Relaxed point defects in Nd3TaO7 (C2221)

Each is one defect in a periodic cell, named by the atoms that it adds and removes. Nearby atoms may have rearranged, and its site needn't be the most stable one. Unless it was free, the lattice is the bulk crystal's, which may come from another functional.

Nd in place of one O atom (Nd19O41Ta6, charge -2, atomic moments summing to 0.7 μB), loosely relaxed in r2SCAN:
66
Lattice="3.8834 -5.4315 -7.6643 3.8834 5.4315 -7.6643 7.7667 0 7.6643" pbc="T T T"
Nd 8.053 -0.007 -11.511
Nd 6.012 -2.972 -9.702
O 7.762 -1.475 -9.664
O 7.831 1.432 -9.65
Nd 5.761 2.555 -9.725
O 11.559 0.63 -9.595
O 5.544 -1.359 -7.853
O 10.082 -1.26 -7.88
O 6.252 4.109 -7.92
Nd 7.664 -0.029 -7.72
Ta 11.582 0.005 -7.69
O 5.65 1.329 -7.711
O 6.195 -4.16 -7.544
O 10.251 1.442 -7.423
Ta 4.192 -0.005 -7.244
O 3.972 -4.021 -5.78
Nd 5.798 -2.527 -5.794
O 7.837 -1.402 -5.769
O 7.762 1.431 -5.786
Nd 5.764 2.573 -5.789
O 3.935 4.085 -5.781
Nd 9.863 -2.441 -5.705
O 11.59 -0.518 -5.747
Nd 9.485 2.871 -5.726
Ta 4.242 -0.014 -4.289
O 2.799 1.575 -4.174
O 6.214 -4.16 -4.043
O 9.17 -4.084 -4.007
O 13.165 1.198 -4.033
O 10.124 1.353 -4.014
O 5.716 1.303 -3.872
Ta 7.682 5.398 -3.876
O 2.636 -1.321 -3.822
Nd 7.757 0 -3.829
O 5.618 -1.361 -3.714
Ta 11.581 0.024 -3.681
O 12.872 -1.452 -3.556
O 10.073 -1.282 -3.571
O 6.231 4.098 -3.642
O 9.102 4.051 -3.513
Nd 5.996 -2.931 -1.956
O 11.641 -4.016 -1.944
O 3.961 0.683 -1.902
O 11.634 0.664 -1.898
Nd 5.68 2.524 -1.897
O 11.625 3.925 -1.937
O 7.766 -1.47 -1.799
O 7.763 1.394 -1.79
Nd 9.866 2.371 -1.754
Nd 9.664 -2.732 -1.746
O 5.256 -1.367 -0.263
O 9.064 4.035 -0.269
Ta 3.815 0.007 -0.126
O 10.304 -1.295 0.011
Nd 0.272 -0.007 -0.035
Nd 7.236 -0.03 -0.045
O 9.287 -4.193 0.15
O 5.294 1.353 0.3
O 10.473 1.529 0.375
Nd 9.865 -2.854 1.911
O 3.929 -0.51 1.907
O 7.805 1.617 1.925
Nd 9.574 3.228 1.922
O 7.65 -1.425 2.009
Nd 9.563 0.08 1.992
Nd 7.165 -0.054 4.013

Nd in place of one Ta atom (Nd19O42Ta5, charge -2), loosely relaxed in r2SCAN:
66
Lattice="3.8834 -5.4315 -7.6643 3.8834 5.4315 -7.6643 7.7667 0 7.6643" pbc="T T T"
Nd 8.026 0.001 -11.447
Nd 5.928 -2.868 -9.567
O 11.669 0.656 -9.582
Nd 5.642 2.53 -9.603
O 7.771 -1.464 -9.534
O 7.753 1.447 -9.536
O 10.341 -1.334 -7.992
O 5.421 -1.279 -7.864
O 5.907 4.011 -7.833
Nd 7.489 -0.004 -7.656
Ta 11.707 0.011 -7.676
O 5.897 -4.013 -7.486
O 5.42 1.269 -7.46
O 10.344 1.34 -7.325
Nd 9.883 -2.493 -5.851
O 7.742 -1.462 -5.767
O 3.876 -0.661 -5.758
O 7.803 1.452 -5.792
Nd 5.94 2.868 -5.763
Nd 5.631 -2.536 -5.704
O 11.659 -0.635 -5.746
Nd 9.609 2.895 -5.671
O 3.888 4.025 -5.655
O 3.819 -3.953 -5.606
O 7.759 4.506 -5.593
O 9.086 -4.097 -4.212
O 5.421 1.219 -4.152
O 12.871 1.455 -4.156
O 2.356 1.318 -4.126
O 6.243 -4.134 -4.042
O 10.053 1.275 -3.978
Nd 7.985 -0.006 -3.851
Ta 3.905 0.031 -3.821
Ta 11.633 0.017 -3.837
Ta 7.78 5.377 -3.843
O 10.13 -1.33 -3.658
O 2.355 -1.285 -3.611
O 13.061 -1.276 -3.557
O 6.171 4.146 -3.591
O 5.144 -1.411 -3.454
O 9.136 4.068 -3.44
O 3.858 0.918 -2.082
O 11.641 -4.015 -2.004
Nd 9.578 -2.967 -2.001
O 7.79 -1.502 -1.988
O 7.795 1.391 -1.954
Nd 5.721 2.521 -1.967
O 11.616 3.952 -2.013
O 11.652 0.644 -1.91
Nd 6.001 -2.945 -1.821
Nd 9.842 2.519 -1.834
O 10.285 -1.37 -0.326
O 9.333 4.116 -0.168
O 5.66 -1.431 -0.116
Nd 0.064 -0.004 -0.003
Nd 3.839 -0.005 -0.002
Nd 7.545 -0.003 -0.009
Ta 11.632 -0.009 0.007
O 5.652 1.42 0.118
O 9.331 -4.092 0.162
O 10.3 1.37 0.311
Nd 9.836 -2.52 1.848
O 7.796 -1.39 1.934
O 7.793 1.512 1.93
Nd 9.585 2.982 1.952
Nd 8.057 0.014 3.801

Ta in place of one O atom (Nd18O41Ta7, charge +1), loosely relaxed in r2SCAN:
66
Lattice="3.8834 -5.4315 -7.6643 3.8834 5.4315 -7.6643 7.7667 0 7.6643" pbc="T T T"
Nd 8.105 0.013 -11.471
Nd 5.733 2.54 -9.658
Nd 5.953 -2.98 -9.578
O 7.754 -1.506 -9.626
O 11.659 0.637 -9.602
O 7.796 1.388 -9.551
O 10.268 -1.304 -7.957
O 6.412 4.037 -7.954
O 5.366 -1.391 -7.817
Nd 7.479 -0.07 -7.702
Ta 11.68 -0.013 -7.681
Nd 15.468 0.007 -7.67
Ta 3.934 -0.014 -7.519
O 5.463 1.295 -7.515
O 6.283 -4.174 -7.416
O 10.571 1.537 -7.341
O 7.856 1.499 -5.863
Nd 9.89 -2.526 -5.803
O 7.802 -1.444 -5.775
Nd 5.992 2.877 -5.817
O 3.894 -3.988 -5.712
Nd 5.694 -2.571 -5.717
O 11.663 -0.533 -5.733
Nd 9.617 2.942 -5.725
O 3.956 4.043 -5.695
O 9.285 -4.106 -4.074
O 5.439 1.252 -4.123
O 2.356 1.401 -4.093
O 6.309 -4.155 -4.041
O 13.119 1.208 -3.964
O 10.121 1.359 -4.023
O 2.289 -1.201 -3.924
Ta 3.983 -0.016 -3.888
Nd 8.014 0.058 -3.915
O 10.059 -1.287 -3.666
Ta 11.585 -0.005 -3.702
O 5.104 -1.544 -3.6
O 6.338 4.086 -3.622
O 9.275 4.113 -3.548
O 12.843 -1.441 -3.448
O 7.705 -1.469 -2.054
Nd 5.691 2.504 -1.963
O 11.616 -3.982 -1.888
Nd 5.972 -2.948 -1.873
Nd 9.571 -2.823 -1.899
O 3.884 0.66 -1.923
O 11.53 0.668 -1.866
O 7.78 1.426 -1.934
O 11.672 3.939 -1.898
Nd 9.854 2.495 -1.783
O 5.407 -1.319 -0.22
O 9.318 4.128 -0.169
O 9.952 -1.09 -0.095
Nd 7.47 -0.067 -0.145
O 9.455 -4.206 0.049
Ta 3.862 0.002 -0.039
O 5.377 1.332 0.201
O 10.372 1.526 0.492
O 7.935 1.453 1.823
Nd 9.666 -2.912 1.902
O 7.905 -1.291 1.933
O 3.929 -0.62 1.913
Ta 9.798 0.083 1.914
Nd 9.571 3.181 2.037
Ta 3.929 -0.012 3.827
Nd 7.547 0.003 3.94

Ta in place of one O atom (Nd18O41Ta7, charge +3), loosely relaxed in r2SCAN:
66
Lattice="3.8834 -5.4315 -7.6643 3.8834 5.4315 -7.6643 7.7667 0 7.6643" pbc="T T T"
Nd 8.114 0.005 -11.465
Nd 5.94 2.758 -9.758
Nd 5.96 -2.957 -9.621
O 7.738 -1.494 -9.645
O 11.616 0.643 -9.602
O 7.881 1.432 -9.562
O 10.058 -1.108 -7.893
O 6.359 4.121 -7.907
O 5.35 -1.353 -7.712
Nd 7.539 -0.079 -7.721
Ta 4.009 0.031 -7.683
Ta 11.67 -0.025 -7.729
O 5.442 1.351 -7.701
O 6.254 -4.144 -7.432
O 10.888 1.72 -7.263
O 7.855 1.495 -5.923
Nd 5.984 2.873 -5.854
Nd 9.85 -2.512 -5.799
O 7.775 -1.472 -5.781
Nd 5.681 -2.626 -5.701
O 11.702 -0.46 -5.724
Nd 9.608 2.926 -5.715
O 3.953 4.035 -5.724
O 3.8 -3.966 -5.648
O 2.531 -1.334 -4.178
O 9.277 -4.107 -4.065
O 2.34 1.331 -4.084
O 5.489 1.315 -4.112
O 6.308 -4.14 -4.041
O 10.066 1.328 -4.038
Nd 7.934 0.027 -3.9
Ta 4.078 0.067 -3.827
O 5.297 -1.393 -3.666
O 9.999 -1.357 -3.739
Ta 11.491 -0.067 -3.74
O 12.911 1.299 -3.737
O 6.332 4.099 -3.652
O 9.255 4.111 -3.551
O 12.855 -1.415 -3.487
O 7.783 -1.427 -1.974
O 11.652 -3.944 -1.897
Nd 6.049 -2.915 -1.881
O 3.821 0.645 -1.942
O 7.763 1.435 -1.911
Nd 5.738 2.596 -1.938
O 11.712 3.951 -1.917
Nd 9.636 -2.787 -1.804
O 11.093 0.285 -1.811
Nd 9.869 2.481 -1.834
O 5.366 -1.303 -0.247
O 9.042 3.931 -0.211
Nd 7.452 -0.039 -0.108
O 9.578 -4.412 -0.017
Nd 0.138 0.042 -0.001
Ta 3.879 0.024 0.006
O 10.04 -1.319 0.249
O 5.375 1.351 0.182
O 10.362 1.44 0.523
O 8.016 1.414 1.849
Nd 9.407 -3.153 1.868
O 3.932 -0.584 1.906
Ta 9.86 0.019 1.914
O 7.939 -1.266 2.017
Nd 9.565 3.207 2.005
Ta 3.926 0 3.829
Nd 7.459 0.053 3.944

Ta in place of one O atom (Nd18O41Ta7, charge +5), loosely relaxed in r2SCAN:
66
Lattice="3.8834 -5.4315 -7.6643 3.8834 5.4315 -7.6643 7.7667 0 7.6643" pbc="T T T"
Nd 8.024 0.002 -11.473
Nd 5.93 2.787 -9.763
Nd 5.971 -2.934 -9.684
O 7.742 -1.505 -9.648
O 11.577 0.635 -9.61
O 7.837 1.431 -9.566
O 5.372 -1.344 -7.771
O 9.946 -1.013 -7.848
Nd 7.584 -0.095 -7.722
Ta 11.64 -0.025 -7.735
Ta 4.08 0.06 -7.682
O 13.47 0.902 -7.708
O 5.441 1.381 -7.67
O 6.28 -4.093 -7.463
O 10.948 1.772 -7.251
O 7.862 1.487 -5.925
Nd 9.84 -2.485 -5.776
Nd 5.989 2.895 -5.842
O 3.961 4.059 -5.784
O 3.798 -3.941 -5.675
Nd 5.679 -2.608 -5.718
O 7.79 -1.492 -5.744
O 11.686 -0.457 -5.731
Nd 9.583 2.869 -5.713
O 2.626 1.405 -4.277
O 6.27 -4.138 -4.053
O 2.45 -1.13 -4.099
O 5.626 1.311 -4.06
O 9.241 -4.121 -4.04
O 10.065 1.299 -4.014
Nd 7.949 0.025 -3.889
Ta 7.72 5.419 -3.852
Ta 11.54 -0.065 -3.77
Ta 4.2 0.12 -3.8
O 12.899 1.365 -3.789
O 5.277 -1.411 -3.652
O 10.071 -1.381 -3.697
O 6.268 4.115 -3.669
O 12.982 -1.353 -3.569
O 9.162 4.055 -3.532
O 11.667 -3.976 -1.988
O 3.862 0.688 -1.958
Nd 6.013 -2.948 -1.882
Nd 9.572 -2.926 -1.934
O 7.797 -1.469 -1.933
O 7.732 1.371 -1.896
Nd 5.779 2.67 -1.89
O 11.223 0.289 -1.799
Nd 9.829 2.41 -1.817
O 11.644 3.899 -1.849
O 2.452 -1.264 -0.257
O 5.321 -1.307 -0.279
Nd 7.334 -0.068 -0.17
O 8.789 3.781 -0.245
Ta 3.87 0.047 0.014
Nd 0.238 0.082 -0.004
O 5.398 1.348 0.206
O 10.233 -1.216 0.501
O 10.343 1.344 0.537
Nd 9.429 -3.162 1.799
O 3.915 -0.59 1.896
Nd 9.601 3.234 1.92
O 8.014 -1.207 2.013
Ta 9.704 0.052 1.999
O 8.11 1.325 1.985
Nd 7.278 -0.095 4.053

Ta in place of one O atom (Nd18O41Ta7, charge +7), loosely relaxed in r2SCAN:
66
Lattice="3.8834 -5.4315 -7.6643 3.8834 5.4315 -7.6643 7.7667 0 7.6643" pbc="T T T"
Nd 7.994 0.023 -11.467
Ta 11.563 -0.009 -11.497
Nd 5.851 2.646 -9.682
Nd 5.939 -2.908 -9.63
O 7.709 -1.487 -9.644
O 11.578 0.624 -9.616
O 7.836 1.442 -9.559
O 9.968 -1.035 -7.855
O 5.349 -1.333 -7.753
Ta 11.656 -0.025 -7.752
Ta 4.085 0.077 -7.842
Nd 7.619 -0.091 -7.702
O 13.462 0.918 -7.734
O 5.483 1.354 -7.678
O 6.271 -4.09 -7.444
O 10.912 1.739 -7.256
O 7.829 1.475 -5.877
Nd 9.824 -2.479 -5.787
O 7.786 -1.499 -5.753
O 11.7 -0.462 -5.756
Nd 5.973 2.919 -5.848
O 3.949 4.075 -5.772
O 3.829 -3.955 -5.716
Nd 5.69 -2.62 -5.687
Nd 9.554 2.839 -5.717
O 2.794 -1.199 -4.402
O 2.514 1.258 -4.2
O 5.402 1.322 -4.187
O 9.212 -4.127 -4.069
O 6.247 -4.134 -4.036
O 10.068 1.308 -4.028
Nd 7.926 -0.017 -3.879
Ta 11.534 -0.045 -3.866
O 12.973 1.321 -3.864
O 10.063 -1.347 -3.691
O 6.246 4.11 -3.664
O 5.422 -1.32 -3.584
Ta 4.169 0.082 -3.602
O 12.915 -1.385 -3.548
O 9.139 4.057 -3.533
O 11.656 -3.984 -1.997
Nd 9.55 -2.947 -1.98
O 7.815 -1.478 -1.889
O 11.305 0.475 -1.871
O 3.928 0.717 -1.876
O 7.675 1.37 -1.922
Nd 9.75 2.483 -1.889
Nd 5.744 2.709 -1.872
O 11.63 3.892 -1.905
Nd 6.011 -2.956 -1.85
O 2.438 -1.26 -0.293
O 5.289 -1.311 -0.264
Nd 7.263 -0.061 -0.202
O 8.839 3.778 -0.205
Nd 0.229 0.066 -0.02
Ta 3.847 0.031 0.106
O 5.366 1.341 0.245
O 10.332 -1.125 0.52
O 10.657 1.324 0.815
Nd 9.501 -3.163 1.77
O 8.128 1.326 1.843
O 3.877 -0.64 1.924
Ta 9.622 0.073 1.99
Nd 9.627 3.264 1.96
O 8.073 -1.184 2.053
Nd 7.222 -0.08 4.075

Ta in place of one O atom (Nd18O41Ta7, charge -1), loosely relaxed in r2SCAN:
66
Lattice="3.8834 -5.4315 -7.6643 3.8834 5.4315 -7.6643 7.7667 0 7.6643" pbc="T T T"
Nd 8.206 -0.043 -11.482
Nd 5.998 -2.986 -9.656
O 7.78 -1.528 -9.659
Nd 5.993 2.806 -9.738
O 11.66 0.687 -9.585
O 7.882 1.371 -9.588
O 10.154 -1.182 -7.926
O 5.439 1.325 -7.855
O 5.374 -1.418 -7.831
Nd 7.44 -0.103 -7.771
O 6.4 4.083 -7.815
Ta 11.668 -0.006 -7.693
O 6.23 -4.16 -7.464
Ta 3.972 -0.043 -7.326
O 10.718 1.661 -7.307
O 7.813 1.474 -5.955
Nd 5.735 2.498 -5.886
Nd 9.869 -2.507 -5.774
O 7.785 -1.447 -5.777
Nd 5.668 -2.543 -5.723
O 11.67 -0.506 -5.744
Nd 9.542 2.95 -5.735
O 3.955 4.038 -5.735
O 3.849 -4.01 -5.626
Ta 4.068 -0.004 -4.224
O 2.536 1.473 -4.23
O 6.328 -4.145 -4.041
O 9.311 -4.078 -3.979
O 2.178 -1.13 -3.961
O 10.064 1.331 -4.022
Nd 7.95 0.079 -3.912
O 5.665 1.219 -3.93
O 12.907 1.384 -3.797
O 10.046 -1.341 -3.71
O 5.087 -1.566 -3.626
Ta 11.542 -0.027 -3.624
O 6.371 4.093 -3.641
O 12.941 -1.371 -3.521
O 9.267 4.088 -3.528
O 7.753 -1.432 -2.033
O 11.668 -3.965 -1.913
Nd 6.027 -2.923 -1.902
O 3.884 0.663 -1.923
O 7.836 1.446 -1.883
Nd 5.741 2.492 -1.95
Nd 9.622 -2.789 -1.835
O 11.271 0.291 -1.792
Nd 9.944 2.418 -1.771
O 11.723 3.931 -1.817
O 5.37 -1.315 -0.253
O 9.174 4.045 -0.241
Ta 3.884 0.046 -0.086
Nd 7.5 -0.047 -0.104
Nd 0.136 0.047 0.025
O 9.553 -4.291 0.058
O 9.872 -1.212 0.164
O 5.408 1.365 0.19
O 10.221 1.444 0.435
Nd 9.575 -2.984 1.908
O 4.083 -0.415 1.921
Ta 9.691 0.071 1.936
O 7.903 1.507 1.944
O 7.792 -1.295 1.979
Nd 9.552 3.222 1.964
Ta 3.94 -0.009 3.806
Nd 7.457 -0.043 3.984

Ta in place of one O atom (Nd18O41Ta7, charge -3), loosely relaxed in r2SCAN:
66
Lattice="3.8834 -5.4315 -7.6643 3.8834 5.4315 -7.6643 7.7667 0 7.6643" pbc="T T T"
Nd 8.206 -0.014 -11.48
Nd 6.009 2.826 -9.746
Nd 5.997 -3.024 -9.61
O 7.757 -1.503 -9.638
O 11.661 0.677 -9.572
O 7.893 1.37 -9.556
O 10.322 -1.28 -7.958
O 5.263 -1.46 -7.874
O 5.353 1.376 -7.882
O 6.49 4.033 -7.81
Nd 7.308 -0.085 -7.749
Ta 11.738 0.003 -7.666
Nd 15.493 0.027 -7.634
O 6.252 -4.188 -7.441
Ta 3.94 -0.016 -7.297
O 10.67 1.589 -7.293
O 7.818 1.478 -5.961
Nd 5.728 2.504 -5.893
Nd 9.9 -2.493 -5.786
O 7.804 -1.476 -5.838
Nd 5.659 -2.509 -5.737
O 11.71 -0.571 -5.747
Nd 9.553 2.99 -5.748
O 3.944 4.024 -5.699
O 3.863 -4.01 -5.642
Ta 4.069 0.011 -4.261
O 10.11 1.348 -4.061
O 2.424 1.406 -4.063
O 6.333 -4.12 -4.032
O 9.311 -4.051 -3.966
Nd 7.929 0.083 -3.958
O 2.206 -1.17 -3.91
O 5.607 1.282 -3.93
O 12.998 1.298 -3.792
O 10.006 -1.299 -3.742
O 5.081 -1.567 -3.628
Ta 11.574 -0.034 -3.644
O 6.366 4.124 -3.639
O 12.863 -1.47 -3.509
O 9.276 4.112 -3.526
O 7.75 -1.422 -2.057
O 7.822 1.484 -1.994
O 11.644 -3.971 -1.86
Nd 6.04 -2.915 -1.881
O 3.924 0.661 -1.902
Nd 5.727 2.5 -1.944
Nd 9.677 -2.681 -1.809
O 11.279 0.272 -1.82
Nd 9.948 2.413 -1.806
O 11.737 3.924 -1.829
O 5.422 -1.303 -0.242
O 9.36 4.123 -0.208
Nd 7.616 0.021 -0.111
Ta 3.909 0.05 -0.074
O 9.524 -4.218 0.059
O 9.866 -1.247 0.107
O 5.43 1.382 0.189
O 9.96 1.36 0.26
Nd 9.61 -2.874 1.95
O 4.108 -0.397 1.937
O 7.763 -1.298 1.98
Ta 9.678 0.048 1.954
O 7.851 1.463 1.979
Nd 9.592 3.07 1.982
Ta 3.957 0.022 3.822
Nd 7.496 -0.004 3.986

Ta in place of one O atom (Nd18O41Ta7, charge +2, atomic moments summing to 0.7 μB), loosely relaxed in r2SCAN:
66
Lattice="3.8834 -5.4315 -7.6643 3.8834 5.4315 -7.6643 7.7667 0 7.6643" pbc="T T T"
Nd 8.117 0.006 -11.471
Nd 5.927 2.744 -9.755
O 7.742 -1.492 -9.653
Nd 5.974 -2.966 -9.622
O 11.61 0.638 -9.6
O 7.868 1.418 -9.558
O 10.051 -1.104 -7.891
O 6.372 4.125 -7.918
O 5.342 -1.375 -7.766
Nd 7.516 -0.086 -7.726
Ta 11.668 -0.028 -7.724
O 5.436 1.342 -7.678
Ta 3.983 0.014 -7.626
O 6.264 -4.138 -7.425
O 10.888 1.718 -7.256
O 7.86 1.493 -5.928
Nd 9.857 -2.5 -5.793
O 7.767 -1.461 -5.771
Nd 5.98 2.851 -5.845
O 3.812 -3.957 -5.658
Nd 5.667 -2.584 -5.693
O 11.687 -0.498 -5.728
Nd 9.608 2.936 -5.712
O 3.957 4.039 -5.732
O 9.272 -4.103 -4.061
O 2.482 -1.334 -4.121
O 2.352 1.339 -4.081
O 5.505 1.32 -4.077
O 6.306 -4.136 -4.045
O 10.074 1.327 -4.036
Ta 4.049 0.039 -3.889
Nd 7.939 0.041 -3.898
O 12.938 1.294 -3.786
O 10.011 -1.351 -3.72
Ta 11.517 -0.066 -3.733
O 6.325 4.102 -3.65
O 5.231 -1.446 -3.606
O 12.875 -1.42 -3.499
O 9.253 4.112 -3.545
O 7.768 -1.434 -1.993
O 11.655 -3.942 -1.897
Nd 6.038 -2.922 -1.871
O 3.896 0.689 -1.923
O 7.778 1.435 -1.908
Nd 5.73 2.567 -1.946
O 11.709 3.95 -1.905
Nd 9.631 -2.786 -1.807
O 11.185 0.322 -1.823
Nd 9.883 2.469 -1.828
O 5.378 -1.305 -0.234
O 9.035 3.924 -0.221
Nd 7.473 -0.042 -0.106
O 9.579 -4.418 -0.007
Ta 3.893 0.038 -0.024
Nd 0.155 0.054 0.002
O 10.004 -1.3 0.16
O 5.398 1.351 0.207
O 10.351 1.451 0.49
Nd 9.437 -3.101 1.854
O 3.939 -0.582 1.907
Ta 9.821 0.018 1.923
O 7.976 1.429 1.866
O 7.904 -1.269 2.016
Nd 9.568 3.183 1.992
Ta 3.921 0 3.816
Nd 7.456 0.053 3.949

Ta in place of one O atom (Nd18O41Ta7, charge +4, atomic moments summing to 0.8 μB), loosely relaxed in r2SCAN:
66
Lattice="3.8834 -5.4315 -7.6643 3.8834 5.4315 -7.6643 7.7667 0 7.6643" pbc="T T T"
Nd 8.049 0.003 -11.469
Nd 5.927 2.786 -9.761
Nd 5.97 -2.926 -9.68
O 7.746 -1.499 -9.646
O 11.587 0.646 -9.607
O 7.851 1.433 -9.557
O 9.96 -1.039 -7.857
O 6.355 4.152 -7.908
O 5.364 -1.339 -7.753
Nd 7.572 -0.092 -7.716
Ta 4.032 0.044 -7.672
Ta 11.633 -0.031 -7.737
O 13.469 0.914 -7.695
O 5.41 1.366 -7.64
O 6.283 -4.103 -7.459
O 10.922 1.753 -7.265
O 7.863 1.493 -5.927
Nd 9.858 -2.508 -5.77
Nd 5.991 2.886 -5.836
O 3.967 4.056 -5.772
O 3.8 -3.944 -5.658
Nd 5.69 -2.619 -5.715
O 7.786 -1.486 -5.747
O 11.687 -0.461 -5.733
Nd 9.602 2.898 -5.723
O 2.593 1.441 -4.25
O 2.407 -1.192 -4.051
O 5.588 1.289 -4.074
O 6.283 -4.141 -4.047
O 9.255 -4.114 -4.034
O 10.07 1.302 -4.03
Nd 7.954 0.03 -3.892
Ta 11.53 -0.071 -3.761
Ta 4.14 0.102 -3.812
O 12.896 1.35 -3.766
Ta 7.755 5.421 -3.845
O 5.248 -1.421 -3.665
O 10.061 -1.383 -3.7
O 6.296 4.107 -3.657
O 12.969 -1.357 -3.562
O 9.204 4.079 -3.553
O 11.674 -3.963 -1.965
O 3.838 0.672 -1.957
Nd 6.023 -2.922 -1.88
Nd 9.586 -2.91 -1.895
O 7.805 -1.451 -1.939
O 7.746 1.4 -1.92
Nd 5.764 2.637 -1.906
O 11.188 0.275 -1.804
Nd 9.848 2.431 -1.829
O 11.661 3.923 -1.847
O 5.352 -1.293 -0.264
O 8.826 3.812 -0.261
Nd 7.416 -0.032 -0.13
Ta 3.887 0.039 0.009
Nd 0.229 0.079 -0.001
O 5.4 1.353 0.196
O 10.2 -1.297 0.435
O 10.265 1.37 0.458
Nd 9.415 -3.169 1.818
O 3.922 -0.577 1.9
Nd 9.589 3.226 1.919
O 7.97 -1.247 1.986
Ta 9.762 0.039 1.98
O 8.058 1.38 1.985
Nd 7.36 -0.058 4

Ta in place of one O atom (Nd18O41Ta7, charge +6, atomic moments summing to 0.5 μB), loosely relaxed in r2SCAN:
66
Lattice="3.8834 -5.4315 -7.6643 3.8834 5.4315 -7.6643 7.7667 0 7.6643" pbc="T T T"
Nd 8.013 0 -11.472
Ta 11.588 -0.016 -11.508
Nd 5.96 -2.908 -9.67
Nd 5.925 2.767 -9.746
O 7.742 -1.506 -9.647
O 11.571 0.634 -9.618
O 7.835 1.426 -9.564
O 5.374 -1.338 -7.786
O 9.949 -1.011 -7.843
Ta 4.079 0.063 -7.76
Nd 7.594 -0.096 -7.72
Ta 11.642 -0.019 -7.75
O 13.469 0.906 -7.727
O 5.438 1.38 -7.674
O 6.279 -4.087 -7.461
O 10.942 1.77 -7.258
O 7.852 1.482 -5.917
Nd 9.823 -2.483 -5.78
Nd 5.981 2.896 -5.835
O 3.962 4.063 -5.791
O 3.799 -3.946 -5.68
Nd 5.675 -2.609 -5.713
O 7.78 -1.494 -5.739
O 11.702 -0.442 -5.748
Nd 9.572 2.851 -5.718
O 2.667 1.4 -4.307
O 6.267 -4.138 -4.06
O 9.234 -4.136 -4.056
O 2.477 -1.106 -4.111
O 5.597 1.297 -4.069
O 10.061 1.296 -4.015
Nd 7.946 0.021 -3.888
Ta 11.545 -0.061 -3.824
O 12.894 1.376 -3.805
O 10.08 -1.377 -3.704
Ta 4.183 0.126 -3.701
O 6.257 4.112 -3.671
O 5.255 -1.413 -3.631
O 12.986 -1.347 -3.582
O 9.148 4.045 -3.526
O 11.669 -3.986 -2.011
Nd 9.562 -2.951 -1.976
Nd 6.006 -2.951 -1.879
O 7.804 -1.474 -1.924
O 3.888 0.713 -1.925
O 7.723 1.365 -1.894
Nd 5.783 2.689 -1.877
O 11.638 3.89 -1.852
O 11.247 0.306 -1.828
Nd 9.809 2.425 -1.835
O 2.445 -1.258 -0.258
O 5.302 -1.307 -0.286
Nd 7.299 -0.073 -0.186
O 8.787 3.777 -0.244
Nd 0.242 0.083 -0.012
Ta 3.861 0.04 0.065
O 5.39 1.342 0.222
O 10.36 -1.207 0.609
O 10.397 1.323 0.584
Nd 9.447 -3.172 1.788
O 3.908 -0.618 1.907
Nd 9.615 3.258 1.911
O 8.044 -1.185 1.992
Ta 9.663 0.071 2.015
O 8.123 1.325 1.987
Nd 7.255 -0.116 4.067

Ta in place of one O atom (Nd18O41Ta7, charge -2, atomic moments summing to 0.7 μB), loosely relaxed in r2SCAN:
66
Lattice="3.8834 -5.4315 -7.6643 3.8834 5.4315 -7.6643 7.7667 0 7.6643" pbc="T T T"
Nd 8.204 -0.027 -11.482
Nd 6.004 2.824 -9.739
Nd 6.001 -3.019 -9.633
O 7.77 -1.518 -9.643
O 11.654 0.667 -9.578
O 7.886 1.371 -9.571
O 5.319 -1.441 -7.861
O 10.285 -1.269 -7.944
O 5.393 1.341 -7.855
Nd 7.369 -0.088 -7.766
O 6.457 4.043 -7.804
Ta 11.712 0.008 -7.682
Nd 3.872 -5.401 -7.639
O 6.246 -4.182 -7.46
Ta 3.955 -0.035 -7.3
O 10.657 1.598 -7.306
O 7.809 1.476 -5.955
Nd 5.733 2.51 -5.882
Nd 9.878 -2.505 -5.784
O 7.795 -1.452 -5.817
Nd 5.674 -2.538 -5.738
O 11.699 -0.53 -5.742
Nd 9.547 2.971 -5.745
O 3.939 4.026 -5.712
O 3.862 -4.016 -5.642
Ta 4.076 -0.007 -4.257
O 2.486 1.443 -4.16
O 6.328 -4.139 -4.035
O 9.304 -4.063 -3.971
O 10.092 1.347 -4.041
O 2.197 -1.146 -3.918
Nd 7.948 0.087 -3.938
O 5.644 1.234 -3.936
O 12.968 1.336 -3.79
O 10.024 -1.311 -3.737
O 6.361 4.102 -3.652
O 5.083 -1.58 -3.635
Ta 11.562 -0.022 -3.637
O 12.891 -1.43 -3.503
O 9.266 4.097 -3.522
O 7.752 -1.426 -2.05
Nd 5.734 2.489 -1.953
O 11.653 -3.97 -1.883
Nd 6.036 -2.92 -1.897
O 3.904 0.649 -1.921
O 7.834 1.468 -1.94
Nd 9.67 -2.695 -1.814
O 11.265 0.284 -1.807
Nd 9.949 2.416 -1.778
O 11.732 3.924 -1.826
O 5.406 -1.311 -0.248
O 9.328 4.119 -0.206
Ta 3.894 0.044 -0.084
Nd 7.548 -0.012 -0.111
O 9.521 -4.215 0.058
O 9.867 -1.218 0.121
O 5.417 1.372 0.183
O 10.092 1.407 0.363
Nd 9.618 -2.897 1.946
O 4.103 -0.406 1.928
Ta 9.664 0.053 1.95
O 7.766 -1.292 1.98
O 7.865 1.483 1.966
Nd 9.556 3.161 1.984
Ta 3.947 0.004 3.812
Nd 7.455 -0.02 3.988
